Relaxed structures from a DFT study of Si(NCO)4 adsorbed on α-cristobalite SiO2(101) with 4.9 single silanols per nm²

They can include metastable forms and reference structures, such as a clean host or a free molecule. Learned potentials proposed many of the starting structures, and made any amorphous part.

A slab (4 C, 16 H, 4 N, 68 O and 33 Si atoms), relaxed in r2SCAN+rVV10 with the first 40 atoms held:
125
Lattice="12.8567 0 0 -2.0524 12.6918 0 0 0 29" pbc="T T F"
H 7.08 2.814 5
H 3.353 5.987 5
H -0.375 9.16 5
H 8.755 12.333 5
H 1.73 0.184 5.474
H 10.859 3.357 5.474
H 7.132 6.53 5.474
H 3.405 9.703 5.474
O 5.86 1.102 6.332
O 2.133 4.275 6.332
O 11.262 7.448 6.332
O 7.535 10.621 6.332
Si 6.589 2.542 6.355
Si 2.862 5.715 6.355
Si -0.866 8.888 6.355
Si 8.264 12.061 6.355
Si 2.254 0.294 6.843
O 9.267 0.518 6.773
Si 11.383 3.467 6.843
O 5.539 3.691 6.773
Si 7.656 6.64 6.843
O 1.812 6.864 6.773
Si 3.929 9.813 6.843
O 10.941 10.037 6.773
O 0 2.816 6.898
O 9.129 5.989 6.898
O 5.402 9.162 6.898
O 1.675 12.335 6.898
Si 5.232 0.017 7.345
O 2.383 1.84 7.29
Si 1.505 3.19 7.345
O 11.512 5.013 7.29
Si 10.634 6.363 7.345
O 7.785 8.186 7.29
Si 6.907 9.536 7.345
O 4.058 11.358 7.29
O 7.806 2.577 7.414
O 4.078 5.75 7.414
O 0.351 8.923 7.414
O 9.48 12.096 7.414
Si 1.646 8.064 7.843
Si 10.779 11.238 7.846
Si 9.107 1.721 7.855
O 10.409 2.675 7.864
Si 5.373 4.892 7.852
O 6.68 5.843 7.865
O 2.953 9.015 7.866
O -0.773 12.191 7.866
O 5.288 0.653 8.825
O 1.528 3.836 8.824
O 10.685 6.987 8.831
O 6.929 10.141 8.846
O 5.148 4.316 9.343
O 1.391 7.481 9.321
O 10.571 10.659 9.34
O 8.946 1.166 9.368
O 0.173 2.108 10.238
O 9.244 5.311 10.235
O 1.865 11.627 10.245
Si 4.667 0.368 10.28
Si 0.911 3.553 10.283
Si 10.061 6.711 10.288
O 5.579 8.459 10.347
Si 6.337 9.885 10.326
O 3.618 1.54 10.636
O 9.047 7.916 10.646
O -0.135 4.712 10.682
O 5.321 11.088 10.693
Si 1.972 7.636 10.82
Si -1.73 10.828 10.847
Si 9.454 1.35 10.896
Si 5.685 4.476 10.862
O 3.438 6.975 10.872
O 7.164 3.838 10.975
O -0.257 10.186 10.987
O 10.932 0.738 11.119
O 2.122 9.193 11.238
O 9.545 2.907 11.336
Si 8.674 4.271 11.336
O 5.81 6.024 11.304
Si 1.28 10.565 11.313
O -1.599 12.383 11.268
O 5.836 0.391 11.395
Si 12.488 1.078 11.367
O 2.098 3.563 11.379
O 11.218 6.694 11.411
Si 4.921 7.378 11.366
O 7.532 9.911 11.421
Si 3.399 2.688 11.758
O 4.689 3.657 11.84
Si -0.297 5.872 11.812
O 0.966 6.876 11.82
Si 8.852 9.046 11.785
O 10.117 10.059 11.847
Si 5.112 12.249 11.806
O 8.436 0.552 11.863
O -0.177 1.74 12.843
O 8.784 5.027 12.777
O 1.472 11.278 12.771
O 4.774 7.97 12.855
H 0.734 1.902 13.126
O 3.037 1.984 13.184
O 8.645 8.356 13.241
H 3.448 1.128 13.346
O -0.391 5.268 13.303
H 8.749 7.398 13.278
O 4.939 11.632 13.296
H 5.513 8.22 13.418
H 4.15 11.099 13.434
H 9.152 4.519 13.507
H 11.897 4.512 13.476
H 0.95 10.892 13.485
O 10.459 3.309 14.41
O -0.679 10.347 14.376
C 10.468 2.155 14.617
C -1.607 11.024 14.588
N 10.413 0.988 14.837
N 7.689 11.042 14.765
N 10.34 11.769 14.8
O 6.177 9.237 14.938
C 6.928 10.124 14.864
Si 8.798 12.141 15.368
N 8.841 12.116 17.052
C 8.388 12.305 18.149
O 8 12.465 19.233

A slab (4 C, 16 H, 4 N, 68 O and 33 Si atoms), relaxed in r2SCAN+rVV10 with the first 40 atoms held:
125
Lattice="12.8567 0 0 -2.0524 12.6918 0 0 0 29" pbc="T T F"
H 7.08 2.814 5
H 3.353 5.987 5
H -0.375 9.16 5
H 8.755 12.333 5
H 1.73 0.184 5.474
H 10.859 3.357 5.474
H 7.132 6.53 5.474
H 3.405 9.703 5.474
O 5.86 1.102 6.332
O 2.133 4.275 6.332
O 11.262 7.448 6.332
O 7.535 10.621 6.332
Si 6.589 2.542 6.355
Si 2.862 5.715 6.355
Si -0.866 8.888 6.355
Si 8.264 12.061 6.355
Si 2.254 0.294 6.843
O 9.267 0.518 6.773
Si 11.383 3.467 6.843
O 5.539 3.691 6.773
Si 7.656 6.64 6.843
O 1.812 6.864 6.773
Si 3.929 9.813 6.843
O 10.941 10.037 6.773
O 0 2.816 6.898
O 9.129 5.989 6.898
O 5.402 9.162 6.898
O 1.675 12.335 6.898
Si 5.232 0.017 7.345
O 2.383 1.84 7.29
Si 1.505 3.19 7.345
O 11.512 5.013 7.29
Si 10.634 6.363 7.345
O 7.785 8.186 7.29
Si 6.907 9.536 7.345
O 4.058 11.358 7.29
O 7.806 2.577 7.414
O 4.078 5.75 7.414
O 0.351 8.923 7.414
O 9.48 12.096 7.414
Si 1.648 8.065 7.847
Si 10.783 11.238 7.85
Si 9.105 1.72 7.854
O 10.408 2.673 7.865
Si 5.372 4.891 7.851
O 6.68 5.842 7.867
O 2.955 9.016 7.864
O -0.775 12.197 7.863
O 5.276 0.678 8.811
O 1.538 3.838 8.82
O 10.664 6.976 8.838
O 6.926 10.14 8.846
O 5.133 4.314 9.341
O 1.418 7.494 9.335
O 10.619 10.656 9.346
O 8.917 1.163 9.363
Si 4.622 0.382 10.247
O 0.093 2.171 10.23
O 1.839 11.632 10.19
Si 0.887 3.583 10.268
O 9.217 5.34 10.296
Si 10.042 6.735 10.305
O 5.546 8.476 10.336
Si 6.327 9.895 10.326
O 3.562 1.544 10.602
O -0.128 4.78 10.628
O 9.04 7.952 10.654
O 5.306 11.097 10.683
Si 1.966 7.672 10.846
Si 9.412 1.358 10.892
Si 5.651 4.454 10.865
Si -1.721 10.879 10.866
O 7.131 3.822 10.987
O 3.429 7.004 10.964
O 10.887 0.745 11.111
O -0.245 10.276 11.098
O 2.128 9.229 11.248
O -1.627 12.45 11.227
O 9.51 2.913 11.324
O 5.775 6.002 11.32
Si 1.309 10.616 11.345
O 5.793 0.423 11.36
Si 12.433 1.122 11.353
O 2.058 3.569 11.381
Si 8.636 4.274 11.363
O 11.208 6.732 11.422
Si 4.943 7.388 11.371
O 7.514 9.931 11.425
Si 3.348 2.669 11.748
O 4.643 3.638 11.836
Si -0.31 5.897 11.794
O 0.939 6.923 11.837
Si 8.849 9.087 11.793
O 10.102 10.111 11.836
Si 5.048 12.264 11.773
O 8.389 0.553 11.858
O -0.238 1.781 12.836
O 8.739 5.013 12.811
O 5.054 8.064 12.845
O 1.548 11.329 12.792
H 2.449 11.276 13.142
H 0.675 1.829 13.157
O 2.985 1.942 13.16
O -0.431 5.199 13.247
O 4.655 11.659 13.228
H 3.258 1.023 13.266
H -0.648 4.263 13.268
H 8.764 7.449 13.302
O 8.68 8.409 13.258
H 8.598 4.449 13.578
H 5.175 7.487 13.603
H 5.281 11.076 13.68
O -1.326 11.701 14.241
O 8.276 2.54 14.384
N 9.173 11.698 14.416
C 10.375 11.696 14.355
C 8.638 1.486 14.734
N 6.781 10.396 14.919
N 8.967 0.413 15.141
C 6.669 9.215 15.155
O 6.481 8.091 15.372
Si 7.796 11.688 15.372
N 8.206 11.521 17
C 8.213 11.879 18.147
O 8.253 12.177 19.27

A slab (4 C, 16 H, 4 N, 68 O and 33 Si atoms), relaxed in r2SCAN+rVV10 with the first 40 atoms held:
125
Lattice="12.8567 0 0 -2.0524 12.6918 0 0 0 29" pbc="T T F"
H 7.08 2.814 5
H 3.353 5.987 5
H -0.375 9.16 5
H 8.755 12.333 5
H 1.73 0.184 5.474
H 10.859 3.357 5.474
H 7.132 6.53 5.474
H 3.405 9.703 5.474
O 5.86 1.102 6.332
O 2.133 4.275 6.332
O 11.262 7.448 6.332
O 7.535 10.621 6.332
Si 6.589 2.542 6.355
Si 2.862 5.715 6.355
Si -0.866 8.888 6.355
Si 8.264 12.061 6.355
Si 2.254 0.294 6.843
O 9.267 0.518 6.773
Si 11.383 3.467 6.843
O 5.539 3.691 6.773
Si 7.656 6.64 6.843
O 1.812 6.864 6.773
Si 3.929 9.813 6.843
O 10.941 10.037 6.773
O 0 2.816 6.898
O 9.129 5.989 6.898
O 5.402 9.162 6.898
O 1.675 12.335 6.898
Si 5.232 0.017 7.345
O 2.383 1.84 7.29
Si 1.505 3.19 7.345
O 11.512 5.013 7.29
Si 10.634 6.363 7.345
O 7.785 8.186 7.29
Si 6.907 9.536 7.345
O 4.058 11.358 7.29
O 7.806 2.577 7.414
O 4.078 5.75 7.414
O 0.351 8.923 7.414
O 9.48 12.096 7.414
Si 1.648 8.065 7.847
Si 10.783 11.238 7.85
Si 9.105 1.72 7.854
O 10.408 2.673 7.865
Si 5.372 4.891 7.851
O 6.68 5.842 7.867
O 2.955 9.016 7.864
O -0.775 12.197 7.863
O 5.277 0.678 8.811
O 1.537 3.838 8.82
O 10.664 6.975 8.838
O 6.926 10.141 8.846
O 5.133 4.314 9.341
O 1.418 7.494 9.336
O 10.618 10.656 9.346
O 8.917 1.163 9.362
Si 4.622 0.382 10.247
O 0.092 2.171 10.229
O 1.839 11.632 10.189
Si 0.887 3.583 10.268
O 9.217 5.34 10.299
Si 10.043 6.736 10.306
O 5.547 8.476 10.336
Si 6.327 9.895 10.325
O 3.561 1.544 10.601
O -0.128 4.78 10.628
O 9.04 7.953 10.654
O 5.305 11.096 10.683
Si 1.966 7.673 10.847
Si 9.412 1.357 10.892
Si 5.651 4.454 10.866
Si -1.721 10.88 10.865
O 7.13 3.821 10.987
O 3.43 7.005 10.964
O 10.887 0.745 11.111
O -0.245 10.276 11.098
O 2.129 9.23 11.248
O -1.627 12.451 11.226
O 9.51 2.912 11.325
O 5.775 6.001 11.321
Si 1.309 10.616 11.345
O 5.792 0.422 11.36
Si 12.433 1.122 11.352
O 2.058 3.568 11.381
Si 8.635 4.274 11.364
O 11.208 6.733 11.422
Si 4.944 7.388 11.372
O 7.514 9.932 11.425
Si 3.348 2.668 11.748
O 4.642 3.638 11.835
Si -0.309 5.898 11.794
O 0.94 6.923 11.837
Si 8.849 9.088 11.794
O 10.101 10.112 11.836
Si 5.048 12.264 11.773
O 8.389 0.553 11.858
O -0.237 1.781 12.836
O 8.738 5.011 12.812
O 5.055 8.065 12.845
O 1.548 11.33 12.791
H 2.448 11.277 13.142
H 0.676 1.828 13.156
O 2.984 1.942 13.159
O -0.431 5.201 13.247
O 4.655 11.659 13.229
H 3.257 1.022 13.265
H -0.648 4.264 13.269
H 8.767 7.452 13.304
O 8.679 8.411 13.258
H 8.591 4.448 13.579
H 5.18 7.489 13.603
H 5.281 11.077 13.68
O -1.325 11.703 14.24
O 8.252 2.537 14.377
N 9.174 11.702 14.417
C 10.376 11.7 14.354
C 8.625 1.488 14.729
N 6.782 10.402 14.921
N 8.968 0.42 15.137
C 6.67 9.221 15.157
O 6.481 8.096 15.374
Si 7.796 11.695 15.371
N 8.204 11.532 17
C 8.223 11.916 18.139
O 8.271 12.239 19.255

A slab (4 C, 16 H, 4 N, 68 O and 33 Si atoms), relaxed in r2SCAN+rVV10 with the first 40 atoms held:
125
Lattice="12.8567 0 0 -2.0524 12.6918 0 0 0 29" pbc="T T F"
H 7.08 2.814 5
H 3.353 5.987 5
H -0.375 9.16 5
H 8.755 12.333 5
H 1.73 0.184 5.474
H 10.859 3.357 5.474
H 7.132 6.53 5.474
H 3.405 9.703 5.474
O 5.86 1.102 6.332
O 2.133 4.275 6.332
O 11.262 7.448 6.332
O 7.535 10.621 6.332
Si 6.589 2.542 6.355
Si 2.862 5.715 6.355
Si -0.866 8.888 6.355
Si 8.264 12.061 6.355
Si 2.254 0.294 6.843
O 9.267 0.518 6.773
Si 11.383 3.467 6.843
O 5.539 3.691 6.773
Si 7.656 6.64 6.843
O 1.812 6.864 6.773
Si 3.929 9.813 6.843
O 10.941 10.037 6.773
O 0 2.816 6.898
O 9.129 5.989 6.898
O 5.402 9.162 6.898
O 1.675 12.335 6.898
Si 5.232 0.017 7.345
O 2.383 1.84 7.29
Si 1.505 3.19 7.345
O 11.512 5.013 7.29
Si 10.634 6.363 7.345
O 7.785 8.186 7.29
Si 6.907 9.536 7.345
O 4.058 11.358 7.29
O 7.806 2.577 7.414
O 4.078 5.75 7.414
O 0.351 8.923 7.414
O 9.48 12.096 7.414
Si 5.375 4.892 7.848
Si 1.653 8.064 7.848
Si 10.78 11.237 7.849
Si 9.105 1.719 7.854
O 10.408 2.674 7.866
O 6.681 5.844 7.865
O 2.952 9.023 7.862
O -0.776 12.195 7.864
O 5.246 0.672 8.818
O 1.508 3.842 8.821
O 10.677 6.98 8.833
O 6.922 10.175 8.831
O 5.156 4.305 9.336
O 1.479 7.472 9.337
O 10.593 10.646 9.34
O 8.921 1.155 9.36
Si 4.599 0.43 10.271
O 0.094 2.182 10.265
Si 0.865 3.61 10.279
O 9.215 5.343 10.279
Si 10.031 6.743 10.287
O 5.533 8.504 10.288
Si 6.295 9.93 10.296
O 1.777 11.701 10.259
O 3.58 1.627 10.634
O -0.153 4.805 10.648
O 9.016 7.961 10.599
O 5.279 11.13 10.665
Si 9.417 1.343 10.891
Si 5.685 4.5 10.851
Si 1.992 7.697 10.857
Si -1.747 10.855 10.861
O 7.151 3.841 11.013
O 10.888 0.724 11.117
O 3.455 7.058 11.086
O -0.277 10.234 11.076
O 5.841 6.059 11.231
O 2.13 9.268 11.197
O -1.63 12.426 11.215
O 9.53 2.903 11.307
O 5.785 0.462 11.369
Si 12.437 1.101 11.358
O 2.049 3.629 11.377
Si 8.668 4.269 11.356
O 11.178 6.758 11.423
Si 4.994 7.43 11.384
O 7.483 9.954 11.4
Si 1.264 10.618 11.357
Si 8.804 9.084 11.743
Si 3.359 2.773 11.759
O 4.657 3.735 11.84
Si -0.321 5.947 11.799
O 0.932 6.962 11.823
O 10.072 10.084 11.832
Si 5.03 12.285 11.775
O 8.385 0.557 11.861
O 8.829 4.983 12.814
O -0.235 1.721 12.854
O 5.155 8.042 12.877
O 1.424 11.235 12.851
H 0.679 1.889 13.126
O 2.973 2.123 13.2
H 6.05 8.142 13.222
O 8.5 8.371 13.176
H 2.318 11.256 13.219
O 4.624 11.668 13.219
O -0.407 5.319 13.282
H 8.886 7.499 13.316
H 11.783 4.653 13.471
H 3.55 1.47 13.608
H 9.03 4.413 13.562
H 5.246 11.086 13.67
O 6.908 10.527 14.537
O 10.588 3.311 14.576
C 7.938 11.067 14.621
N 9.011 11.604 14.659
N -1.257 12.425 15.044
C 11.061 2.367 15.08
C -0.085 12.624 15.223
O 3.11 0.11 15.356
Si 10.029 12.535 15.644
N 11.527 1.445 15.682
N 9.958 11.984 17.236
C 10.267 11.228 18.118
O 10.53 10.53 19.01

The free adsorbate (4 C, 4 N, 4 O and 1 Si atoms), relaxed in r2SCAN+rVV10:
13
pbc="F F F"
Si -0.025 0.068 -0.091
O -2.357 -3.059 -0.776
C -1.753 -2.067 -0.709
N -1.163 -1.022 -0.686
O -0.767 0.537 3.771
C -0.412 0.303 2.688
N 0 0.029 1.594
O -0.059 3.864 -1.175
C -0.227 2.745 -0.905
N -0.462 1.597 -0.644
O 3.302 -1.665 -1.394
C 2.408 -1.021 -1.023
N 1.516 -0.311 -0.648
